Relaxed structures from a DFT study of randomly placed interstitial H atoms in Al3Sc (Pm-3m); 12.0 per 100 lattice sites, begun on the site that a learned potential chose

They can include metastable forms, forms that only their symmetry keeps from distorting, and reference structures, such as a clean host or a free molecule. Many lattices were held, and may come from another functional. Learned potentials proposed many of the starting structures, and made any amorphous part.

A periodic cell (156 Al, 25 H and 52 Sc atoms), relaxed in PBEsol with the lattice free:
233
Lattice="0.0024 8.2069 -12.3299 -0.0267 12.342 8.241 16.4352 -0.0233 -0.0186" pbc="T T T"
Sc 4.1 8.203 -12.327
Sc 12.31 8.184 -12.323
Sc 16.421 8.188 -12.336
Al 8.068 10.215 -10.353
Al 14.381 8.187 -10.276
Al 6.085 8.272 -10.32
Al 10.242 8.348 -10.256
Al 12.332 10.245 -10.281
Al 16.384 10.228 -10.276
Al 4.112 10.264 -10.301
Al 2.027 8.181 -10.25
H 7.112 7.051 -9.354
H 9.332 11.111 -9.308
Al 10.347 6.078 -8.375
Al 2.074 10.239 -8.363
Al 6.059 6.063 -8.224
Al 14.4 6.132 -8.205
Al 2.046 6.151 -8.201
Sc 4.064 8.224 -8.222
Sc 8.245 8.157 -8.237
Sc 12.347 8.196 -8.214
Sc 16.418 8.179 -8.216
Al 6.155 10.222 -8.201
Al 14.379 10.224 -8.229
Sc 8.232 12.242 -8.235
Sc -0.008 12.307 -8.205
Sc 4.155 12.337 -8.23
Sc 12.373 12.288 -8.216
Al 10.195 14.349 -8.199
Al 14.385 14.35 -8.217
Al 10.357 10.222 -8.073
H 7.173 6.999 -7.144
H 9.376 7.052 -7.111
H 1.106 11.199 -7.104
H 5.253 13.435 -7.104
H 1.083 13.455 -7.131
H 11.25 15.308 -7.046
Al 10.33 4.084 -6.171
Al 14.393 4.098 -6.185
Al 12.305 6.141 -6.171
Al 16.425 6.124 -6.182
Al 4.142 6.171 -6.174
Al 2.032 8.242 -6.166
Al 14.359 8.161 -6.161
Al 3.956 10.327 -6.213
Al 6.211 12.132 -6.159
Al 10.302 12.33 -6.173
Al 3.945 14.446 -6.171
Al 8.254 14.359 -6.206
Al 1.947 16.347 -6.224
Al 6.138 16.455 -6.216
Al 14.352 16.464 -6.161
Al 8.262 6.033 -6.063
Al 6.165 8.216 -6.145
Al 10.34 8.272 -6.09
Al 8.249 10.214 -6.146
Al 12.389 10.249 -6.131
Al 16.308 10.204 -6.117
Al 14.398 12.272 -6.144
Al 2.083 12.362 -6.06
Al 12.475 14.319 -6.121
Al 16.264 14.4 -6.129
Al 10.177 16.516 -6.133
H 5.186 9.455 -5.15
H 2.933 17.609 -5.249
Al 6.165 14.366 -4.487
Al 2.066 6.119 -4.279
Sc 4.101 4.108 -4.154
Al 1.942 14.46 -4.194
Sc 4.042 16.501 -4.156
Al 10.206 18.452 -4.202
Sc 8.235 4.108 -4.082
Sc 12.339 4.101 -4.111
Sc 16.408 4.056 -4.141
Al 10.31 6.141 -4.102
Al 14.368 6.13 -4.129
Al 6.16 6.169 -4.097
Sc 8.271 8.192 -4.066
Sc 12.333 8.196 -4.089
Sc 16.417 8.175 -4.113
Sc 4.109 8.282 -4.094
Al 14.361 10.249 -4.06
Al 1.998 10.291 -4.148
Al 10.291 10.268 -4.092
Sc 8.261 12.316 -4.131
Sc 12.328 12.317 -4.107
Sc 16.388 12.314 -4.077
Sc 4.095 12.432 -4.058
Al 10.278 14.376 -4.149
Al 14.366 14.377 -4.056
Sc 8.144 16.387 -4.094
Sc 12.325 16.415 -4.113
Sc 16.376 16.433 -4.104
Al 6.132 18.5 -4.056
Al 14.351 18.482 -4.106
Al 6.306 10.338 -4.028
Al 1.952 18.543 -3.982
H 1.114 7.076 -3.036
H 2.963 13.524 -2.959
H 5.275 13.63 -3.049
H 6.966 15.222 -3.049
H 11.192 19.418 -2.956
H 5.149 9.436 -2.88
Al 4.171 2.016 -2.107
Al 8.198 2.039 -2.056
Al 12.323 2.035 -2.063
Al 6.13 4.133 -2.079
Al 14.362 4.056 -2.068
Al 1.959 4.201 -2.128
Al 3.944 6.107 -2.126
Al 12.353 6.143 -2.055
Al 14.373 8.193 -2.054
Al 12.317 10.264 -2.05
Al 10.295 12.308 -2.055
Al 14.364 12.342 -2.062
Al 12.307 14.374 -2.056
Al 10.296 16.402 -2.083
Al 8.333 18.422 -2.099
Al 0.007 2.049 -2.044
Al 10.287 4.107 -2.042
Al 8.218 6.133 -2.038
Al 16.289 6.098 -2.039
Al 6.306 8.219 -2.044
Al 10.299 8.197 -2.038
Al 2.021 8.28 -2.003
Al -0.006 10.264 -2.045
Al 3.776 10.31 -2.045
Al 8.263 10.263 -2.025
Al 1.944 12.282 -1.982
Al 6.264 12.351 -2.026
Al 8.326 14.342 -2.018
Al 0.008 14.396 -2.024
Al 2.006 16.444 -2.033
Al 14.379 16.403 -2.044
Al 6.12 16.537 -2.002
Al 12.45 18.434 -2.026
Al 4.056 18.511 -2.037
Al 16.368 18.478 -2.022
Al 4.092 14.477 -1.91
H 2.924 2.969 -1.13
H 5.179 7.104 -1.147
H 5.157 11.096 -1.138
Al 6.128 2.049 -0.06
Al 14.391 10.301 -0.142
Sc 8.19 -0.003 -0.021
Al 10.26 2.028 -0.033
Al 14.371 2.027 -0.015
Sc 4.052 4.069 -0.033
Sc 8.213 4.06 -0.046
Sc 12.341 4.076 -0.025
Sc 16.397 4.08 -0.009
Al 6.166 6.038 -0.001
Al 2.017 6.139 -0.038
Al 10.302 6.138 0.013
Al 14.372 6.134 -0.008
Sc 4.066 8.183 -0.019
Sc 8.261 8.175 0.032
Sc 12.345 8.222 0.022
Sc 16.411 8.182 -0.011
Al 10.284 10.251 -0.003
Sc 4.102 12.286 0.012
Sc 8.252 12.317 -0.002
Sc 12.319 12.329 -0.016
Sc 16.391 12.304 0.011
Al 2.019 14.368 0.023
Al 6.183 14.366 0.028
Al 10.314 14.371 0.028
Al 14.38 14.374 -0.009
Sc -0.014 16.439 0.027
Sc 4.079 16.429 0.028
Sc 8.242 16.374 0.013
Sc 12.332 16.433 -0.002
Al 1.989 2.008 0.131
Al 6.235 10.204 0.071
Al 1.99 10.263 0.093
H 7.106 7.129 1.132
H 13.446 9.343 1.129
Al 10.291 4.044 1.943
Al 2.04 4.12 2.046
Al 6.173 4.098 2.036
Al 14.374 4.082 2.036
Al 4.148 6.151 2.01
Al 12.431 6.176 2.012
Al 2.068 8.118 1.991
Al 16.261 10.299 2.016
Al 6.103 12.196 2.018
Al 10.215 12.231 2.02
Al 8.359 14.417 2.038
Al 12.418 14.422 2.021
Al 8.357 6.072 2.053
Al -0.009 6.15 2.053
Al 14.422 8.107 2.091
Al 10.28 8.177 2.081
Al 6.111 8.34 2.084
Al 8.229 10.249 2.066
Al 4.027 10.266 2.062
Al 12.204 10.308 2.111
Al 2.012 12.324 2.084
Al 14.327 12.319 2.052
Al 4.106 14.369 2.067
Al 16.387 14.359 2.054
Al 2.023 16.399 2.058
Al 6.154 16.406 2.081
H 11.265 5.189 3.027
H 1.106 9.374 2.991
H 7.08 13.441 2.973
H 11.176 13.449 3.016
Al 2.088 6.197 3.983
Al 6.207 6.195 3.964
Sc 4.099 8.236 4.075
Sc 8.188 8.216 4.103
Sc -0.017 8.269 4.093
Al 6.148 10.3 4.096
Al 10.227 10.271 4.142
Al 14.343 10.281 4.102
Sc 4.067 12.333 4.13
Sc 8.173 12.341 4.104
Sc 12.276 12.336 4.114
Sc 16.391 12.332 4.119
Al 2.017 14.389 4.143
Al 14.348 14.372 4.119
Sc 12.305 8.214 4.15
Al 6.109 14.437 4.202
Al 10.216 14.435 4.244
Al 2.063 10.336 4.264
Al 4.216 10.342 6.136
Al 8.139 10.276 6.172
Al 12.3 10.281 6.179
Al 16.412 10.284 6.171
Al 6.149 12.348 6.171
Al 10.225 12.324 6.181
Al 14.344 12.329 6.175
Al 2.017 12.371 6.21

A periodic cell (156 Al, 25 H and 52 Sc atoms), relaxed in PBEsol with the lattice free:
233
Lattice="-12.3264 -8.222 -4.0842 -8.2533 4.1107 12.3602 -4.09 12.3276 -8.2142" pbc="T T T"
Al -14.422 4.01 -10.236
Al -12.154 6.208 -10.246
Al -10.233 8.228 -10.239
H -13.425 5.258 -9.3
Al -6.115 10.262 -8.258
Al -14.39 2.029 -8.172
Sc -16.451 4.089 -8.153
Sc -12.366 4.119 -8.174
Sc -12.302 8.227 -8.17
Sc -8.192 8.233 -8.203
Al -14.439 6.193 -8.058
Al -10.316 6.213 -8.049
Al -8.214 6.193 -6.159
Al -6.142 8.223 -6.17
Al -10.258 8.251 -6.155
Al -8.14 10.255 -6.176
Al -6.124 12.327 -6.156
Al -12.348 -2.083 -6.136
Al -14.396 -0.046 -6.135
Al -10.301 -0.016 -6.128
Al -16.441 2.013 -6.127
Al -12.334 2.029 -6.125
Al -8.369 2.099 -6.128
Al -18.493 4.072 -6.13
Al -14.396 4.084 -6.123
Al -10.289 4.118 -6.116
Al -20.465 6.213 -6.08
Al -16.459 6.154 -6.098
Al -12.335 6.159 -6.107
Al -4.125 10.252 -6.139
Al -14.363 8.119 -6.05
Al -6.343 1.873 -4.228
Al -10.233 6.222 -4.204
Al -6.115 6.232 -4.232
Al -10.202 10.238 -4.221
Sc -12.326 -4.128 -4.075
Al -14.394 -2.103 -4.077
Al -10.277 -2.078 -4.092
Sc -16.457 -0.048 -4.089
Sc -12.342 -0.036 -4.08
Sc -8.254 -0.03 -4.075
Al -18.513 1.999 -4.116
Al -14.396 1.984 -4.087
Al -10.3 2.039 -4.077
Sc -16.435 4.047 -4.094
Sc -4.205 3.979 -4.091
Sc -12.336 4.082 -4.072
Al -18.498 6.111 -4.142
Al -14.356 6.13 -4.08
Al -2.086 6.116 -4.091
Sc -12.337 8.246 -4.095
Sc -8.213 8.247 -4.111
Sc -4.109 8.205 -4.1
Al -6.145 10.256 -4.081
Sc -8.166 12.325 -4.096
Sc -8.147 4.109 -4.05
Sc -16.473 8.182 -3.992
H -4.637 1.98 -3.589
H -6.196 3.578 -3.602
H -11.186 5.183 -2.987
H -7.088 5.314 -2.958
H -11.221 11.164 -3.01
H -17.516 7.044 -2.793
Al -14.421 -4.229 -2.054
Al -12.216 -2.038 -2.069
Al -14.358 -0.15 -2.058
Al -16.59 2.041 -2.071
Al -14.433 3.896 -2.057
Al -18.555 4.007 -2.061
Al -2.073 4.106 -2.059
Al -4.15 6.134 -2.051
Al -6.179 8.172 -2.051
Al -10.298 8.266 -2.054
Al -12.307 -6.177 -1.995
Al -10.268 -4.128 -1.993
Al -16.456 -2.072 -2.016
Al -8.217 -2.069 -2.038
Al -10.276 0.019 -2.039
Al -6.184 -0.031 -2.005
Al -12.368 2.011 -2.024
Al -8.209 1.993 -1.999
Al -10.249 3.965 -1.997
Al -16.125 6.116 -2.042
Al -20.365 6.19 -2.031
Al -8.383 6.201 -1.993
Al -12.36 6.273 -2.026
Al -14.398 8.243 -2.011
Al -18.549 8.372 -1.956
Al -12.467 10.246 -1.974
Al -16.448 10.288 -2
Al -8.238 10.267 -2.048
Al -4.002 2.006 -1.881
Al -10.269 12.3 -1.913
Al -6.168 4.067 -1.834
H -17.556 5.34 -1.154
H -13.473 -2.969 -1.073
H -15.311 1.127 -1.074
H -21.653 5.229 -1.077
H -13.513 5.18 -1.068
Al -10.247 -2.021 -0.075
Al -14.39 -6.162 0.049
Sc -16.425 -4.091 0.044
Al -6.162 -2.078 0.003
Sc -4.084 -0.053 0.005
Sc -16.436 0.04 0.039
Sc -8.238 -0.042 0.03
Al -10.286 2.014 0
Al -6.18 1.981 0.041
Al -2.026 2.017 0.036
Sc -12.362 4.11 0.029
Sc -8.277 4.088 0.021
Sc -4.107 4.075 0.023
Sc -16.531 4.151 0.005
Al -10.333 6.184 -0.016
Al -6.199 6.15 0.038
Sc -24.631 8.223 0.049
Sc -8.252 8.21 -0.002
Sc -12.346 8.271 0.033
Al -10.283 10.249 -0.004
Al -14.413 10.287 0.047
Sc -8.192 12.296 0.02
Sc -12.356 -4.072 0.054
Sc -12.335 0.015 0.052
Al -18.52 2.054 0.054
Sc -20.591 4.097 0.052
Al -14.467 6.281 0.107
Sc -20.521 8.225 0.083
Sc -16.476 8.255 0.056
Al -18.498 10.305 0.083
Sc -12.353 12.306 0.08
Al -10.191 14.3 0.144
Al -14.441 -1.981 0.169
Al -14.372 2.105 0.194
Al -22.638 6.17 0.178
Al -18.578 6.179 0.162
H -11.232 -2.98 1.191
H -13.424 5.204 1.2
H -13.417 13.463 1.17
Al -6.112 -0.121 2.021
Al -8.365 2.084 2.027
Al -6.14 3.986 2.001
Al -8.357 6.227 2.016
Al -14.398 -4.087 2.126
Al -8.257 -2.078 2.064
Al -16.43 -2.01 2.143
Al -10.291 -0.069 2.083
Al -18.518 0.019 2.131
Al -14.421 0.075 2.142
Al -20.592 2.045 2.131
Al -12.186 2.005 2.064
Al -4.13 2.011 2.067
Al -16.49 2.064 2.125
Al -22.636 4.09 2.135
Al -18.543 4.112 2.121
Al -14.559 4.11 2.124
Al -10.3 4.137 2.064
Al -20.611 6.139 2.146
Al -16.491 6.183 2.111
Al -12.198 6.241 2.1
Al -18.582 8.121 2.109
Al -6.186 8.19 2.064
Al -14.417 8.256 2.084
Al -10.28 8.291 2.074
Al -8.218 10.245 2.067
Al -16.381 10.32 2.066
Al -12.375 10.27 2.095
Al -10.309 12.181 2.066
Al -14.431 12.255 2.143
Al -12.179 14.404 2.147
Al -12.482 -2.006 2.165
H -7.13 1.071 3.006
H -13.429 2.949 3.028
H -7.092 5.264 2.965
H -17.62 9.369 3.052
Al -14.361 6.219 4.005
Al -10.323 -2.07 4.128
Sc -8.247 -0.038 4.105
Al -6.164 2.175 4.108
Sc -12.336 4.091 4.111
Sc -8.215 4.179 4.07
Al -10.26 6.205 4.12
Sc -12.338 8.247 4.093
Sc -8.231 8.243 4.142
Sc -16.507 8.252 4.128
Sc -16.442 -4.089 4.179
Al -18.514 -2.05 4.189
Al -14.434 -2.033 4.187
Sc -20.575 -0.016 4.167
Sc -16.495 0.005 4.198
Sc -12.351 -0.005 4.169
Al -18.545 2.047 4.184
Al -10.287 2.056 4.163
Sc -20.593 4.089 4.182
Sc -16.5 4.128 4.198
Al -18.556 6.165 4.169
Al -6.123 6.246 4.207
Al -14.413 10.285 4.154
Al -10.289 10.268 4.164
Sc -12.345 12.304 4.164
Al -14.473 2.01 4.268
H -5.253 1.051 5.19
H -15.352 5.253 5.247
Al -8.193 1.953 6.087
Al -10.309 4.205 6.125
Al -6.105 4.236 6.137
Al -12.259 6.13 6.072
Al -14.472 8.329 6.095
Al -18.42 -4.225 6.202
Al -20.698 -2.022 6.184
Al -18.545 -0.032 6.247
Al -14.428 -0.009 6.241
Al -10.308 0.017 6.206
Al -16.503 2.041 6.24
Al -12.338 2.054 6.201
Al -14.387 3.978 6.229
Al -8.237 6.184 6.178
Al -10.317 8.217 6.202
Al -12.335 10.245 6.198
Al -16.516 -2.033 6.25
H -13.492 7.079 6.987
H -19.438 -2.989 7.149
H -9.306 2.984 7.109
H -7.061 2.986 7.111
Sc -8.195 4.094 8.204
Al -10.274 6.155 8.207
Sc -16.478 -0.004 8.3
Sc -12.371 -0.009 8.256
Al -14.413 2.038 8.275
Al -10.417 2.066 8.254
Sc -12.387 4.155 8.272
Al -18.475 -2.028 8.438
Al -12.354 2.042 10.312
Al -10.278 4.072 10.292

A periodic cell (156 Al, 25 H and 52 Sc atoms), relaxed in PBEsol with the lattice free:
233
Lattice="-4.1501 12.3663 0.0098 -0.0071 -0.0154 -16.4174 -16.4497 -4.0718 -0.0109" pbc="T T T"
Al -10.333 -2.148 -16.381
Sc -8.264 -0.007 -16.384
Al -18.511 2.093 -16.417
Al -10.311 6.15 -16.369
Sc -16.54 8.256 -16.402
Al -6.249 2.018 -16.277
Al -14.507 6.17 -16.33
H -1.107 2.923 -15.361
H -11.285 2.978 -15.308
H -19.481 7.157 -15.31
H -5.301 11.242 -15.289
H -9.362 -1.091 -15.245
Al -12.335 -2.021 -14.371
Al -14.432 -0.017 -14.388
Al -8.374 2.024 -14.397
Al -16.383 2.117 -14.449
Al -4.175 2.07 -14.374
Al -18.535 4.149 -14.375
Al -10.205 4.127 -14.351
Al -2.16 4.069 -14.378
Al -14.43 4.156 -14.354
Al -6.142 4.268 -14.396
Al -3.998 6.149 -14.395
Al -16.539 6.218 -14.354
Al -12.502 6.23 -14.387
Al -6.276 8.364 -14.41
Al -8.306 10.316 -14.386
Al -16.356 -2.056 -14.314
Al -6.203 -0.005 -14.35
Al -10.39 0.152 -14.343
Al -2.122 0.159 -14.344
Al -12.511 2.048 -14.32
Al -8.238 6.197 -14.344
Al -10.324 8.186 -14.345
Al -14.459 8.276 -14.347
Al -18.506 8.374 -14.298
Al -12.271 10.238 -14.317
Al -4.154 10.217 -14.279
H -17.573 1.168 -13.424
H -7.103 2.99 -13.44
H -11.25 5.309 -13.414
H -5.257 7.134 -13.448
Al -14.481 2.055 -12.412
Al -6.283 10.378 -12.416
Sc -16.46 -4.034 -12.296
Al -14.383 -2.002 -12.277
Al -10.288 -2.039 -12.342
Sc -12.346 0.013 -12.329
Sc -8.254 0.002 -12.299
Sc -4.135 0.024 -12.336
Sc -16.478 0.068 -12.312
Al -10.308 2.095 -12.311
Al -2.072 2.101 -12.33
Sc -8.197 4.094 -12.311
Sc -4.129 4.107 -12.284
Sc -16.514 4.178 -12.331
Sc -12.356 4.163 -12.286
Al -18.561 6.244 -12.335
Al -14.45 6.209 -12.277
Sc -4.189 8.24 -12.294
Sc -16.485 8.288 -12.305
Sc -12.402 8.261 -12.28
Sc -8.288 8.25 -12.32
Al -10.338 10.317 -12.317
Al -6.145 2.015 -12.191
Al -6.217 6.135 -12.22
Al -10.263 6.234 -12.151
Al -2.139 6.217 -12.188
H -13.439 2.946 -11.217
H -5.284 9.37 -11.203
Al -16.45 -1.972 -10.268
Al -12.303 -2.019 -10.28
Al -8.256 -2.036 -10.253
Al -10.278 -0.001 -10.259
Al -14.386 0.101 -10.291
Al -2.009 0.123 -10.312
Al -16.452 2.122 -10.278
Al -8.248 2.054 -10.252
Al -4.102 2.056 -10.252
Al -2.073 4.114 -10.253
Al -18.543 4.163 -10.267
Al -14.415 4.164 -10.265
Al -8.149 6.097 -10.256
Al -16.611 6.269 -10.312
Al -18.542 8.326 -10.26
Al -10.392 8.386 -10.278
Al -8.362 10.256 -10.313
Al -6.179 -0.03 -10.249
Al -12.21 2.039 -10.216
Al -10.277 4.137 -10.243
Al -6.166 4.085 -10.237
Al -12.384 6.205 -10.226
Al -4.153 6.166 -10.231
Al -6.243 8.122 -10.216
Al -14.437 8.24 -10.236
Al -4.063 10.351 -10.216
H -15.389 5.367 -9.266
H -9.397 7.134 -9.343
H -7.129 11.261 -9.34
Al -14.346 -1.946 -8.344
Al -14.392 2.087 -8.255
Al -18.554 6.18 -8.291
Sc -16.431 -4.046 -8.202
Al -10.294 -2.022 -8.218
Sc -12.34 0.037 -8.219
Sc -8.231 0.016 -8.202
Sc -4.103 -0.01 -8.245
Sc -16.465 0.071 -8.238
Al -18.51 2.101 -8.228
Al -10.272 2.069 -8.187
Al -6.17 2.066 -8.242
Al -2.057 2.073 -8.205
Sc -12.325 4.134 -8.194
Sc -8.229 4.088 -8.191
Sc -4.114 4.113 -8.204
Sc -16.45 4.159 -8.225
Al -6.178 6.147 -8.187
Sc -8.268 8.197 -8.223
Sc -4.093 8.197 -8.196
Sc -16.477 8.288 -8.18
Sc -12.382 8.274 -8.171
Al -6.15 10.153 -8.249
Al -10.314 10.314 -8.15
Al -10.313 6.125 -8.128
Al -14.355 6.252 -8.038
H -15.311 -2.928 -7.127
H -17.575 7.154 -7.097
H -5.233 11.262 -7.1
Al -12.362 -2.015 -6.161
Al -8.325 -1.964 -6.192
Al -14.415 0.034 -6.186
Al -10.315 0.049 -6.168
Al -6.229 0.121 -6.208
Al -16.477 2.087 -6.173
Al -12.355 2.086 -6.167
Al -8.25 2.09 -6.158
Al -4.127 2.066 -6.167
Al -14.433 4.014 -6.189
Al -6.171 4.106 -6.161
Al -2.071 4.128 -6.157
Al -18.486 4.166 -6.155
Al -12.246 6.249 -6.154
Al -8.218 6.154 -6.164
Al -4.108 6.174 -6.16
Al -10.228 8.182 -6.194
Al -6.141 8.218 -6.167
Al -8.101 10.236 -6.234
Al -16.547 -1.959 -6.134
Al -2.093 0.086 -6.149
Al -10.293 4.125 -6.145
Al -16.333 6.172 -6.074
Al -14.425 8.297 -6.111
Al -3.998 10.244 -6.111
Al -18.534 8.281 -6.028
H -5.274 -1.185 -5.302
H -13.473 5.279 -5.193
H -11.152 9.486 -5.186
Sc -4.142 -0.068 -4.18
Al -2.046 2.022 -4.178
Al -14.432 -2.005 -4.146
Al -10.309 -1.979 -4.108
Sc -16.456 0.059 -4.122
Sc -12.382 0.055 -4.138
Sc -8.265 0.075 -4.106
Al -18.505 2.11 -4.121
Al -14.416 2.098 -4.111
Al -10.296 2.116 -4.121
Al -6.176 2.068 -4.1
Sc -16.458 4.143 -4.093
Sc -8.223 4.134 -4.116
Sc -4.117 4.129 -4.116
Sc -12.356 4.157 -4.11
Al -18.496 6.202 -4.088
Al -10.261 6.199 -4.13
Al -6.17 6.189 -4.138
Sc -8.197 8.225 -4.121
Sc -4.113 8.229 -4.104
Sc -16.477 8.299 -4.078
Sc -12.324 8.351 -4.105
Al -6.181 10.284 -4.139
Sc -4.158 12.344 -4.074
Al -14.431 6.272 -3.95
Al -10.291 10.377 -3.885
H -3.036 3.025 -2.971
H -11.318 9.33 -2.82
Al -12.501 -2.054 -2.108
Al -16.487 -2.021 -2.085
Al -14.429 0.046 -2.082
Al -2.084 -0.035 -2.101
Al -10.282 0.158 -2.12
Al -4.184 1.919 -2.091
Al -16.444 2.12 -2.061
Al -12.373 2.095 -2.072
Al -8.165 2.104 -2.059
Al -18.511 4.121 -2.079
Al -10.271 4.129 -2.067
Al -14.412 4.168 -2.052
Al -6.216 4.25 -2.109
Al -12.226 6.162 -2.096
Al -8.237 6.186 -2.061
Al -4.125 6.183 -2.063
Al -6.191 8.216 -2.08
Al -18.566 8.258 -2.061
Al -14.5 8.424 -2.071
Al -8.263 10.283 -2.057
Al -4.153 10.275 -2.059
Al -8.408 -1.942 -2.001
Al -6.217 0.025 -2.028
Al -2.028 4.253 -2.028
Al -16.465 6.222 -2.048
Al -10.226 8.105 -2.006
H -13.49 7.132 -1.152
H -11.263 -1.059 -1.149
H -5.283 3.039 -1.12
Al -2.154 2.015 -0.175
Al -10.258 2.054 -0.136
Al -18.515 6.158 -0.116
Al -6.253 10.257 -0.118
Al -14.419 -2.035 -0.015
Sc -16.469 0.014 -0.042
Sc -12.39 0.018 -0.045
Sc -4.158 -0.02 -0.012
Al -14.411 2.092 -0.031
Sc -12.351 4.115 -0.003
Sc -4.172 4.129 -0.017
Sc -16.471 4.17 -0.009
Sc -8.231 4.159 -0.008
Al -6.191 6.22 -0.006
Sc -12.382 8.211 0.001
Sc -8.266 8.235 0.002
Sc -4.13 8.212 -0.028
Al -10.343 10.294 -0.041
Sc -4.167 12.331 0.004
